Relaxed crystal structures

Ag2HgGeTe3S (P1), relaxed in r2SCAN+rVV10:
{"group": "P1", "cell": {"a": 6.14, "b": 6.333, "c": 7.406, "alpha": 64.78, "beta": 64.83, "gamma": 90.11}, "sites": [["Ag", "1a", 0.99, 0.99, 0.978], ["Ag", "1a", 0.8735, 0.2017, 0.5667], ["Hg", "1a", 0.3708, 0.7374, 0.4705], ["Ge", "1a", 0.5747, 0.5072, 0.9917], ["S", "1a", 0.9238, 0.7961, 0.7635], ["Te", "1a", 0.4496, 0.3405, 0.774], ["Te", "1a", 0.6967, 0.1654, 0.2614], ["Te", "1a", 0.1931, 0.6279, 0.2262]]}

Bi4Te5S (R-3m), relaxed in r2SCAN:
{"group": "R-3m", "cell": {"a": 4.346, "c": 63.872}, "sites": [["S", "3a", 0, 0, 0], ["Te", "3b", 0, 0, 0.5], ["Bi", "6c", 0, 0, 0.3065], ["Bi", "6c", 0, 0, 0.1993], ["Te", "6c", 0, 0, 0.3874], ["Te", "6c", 0, 0, 0.1068]]}
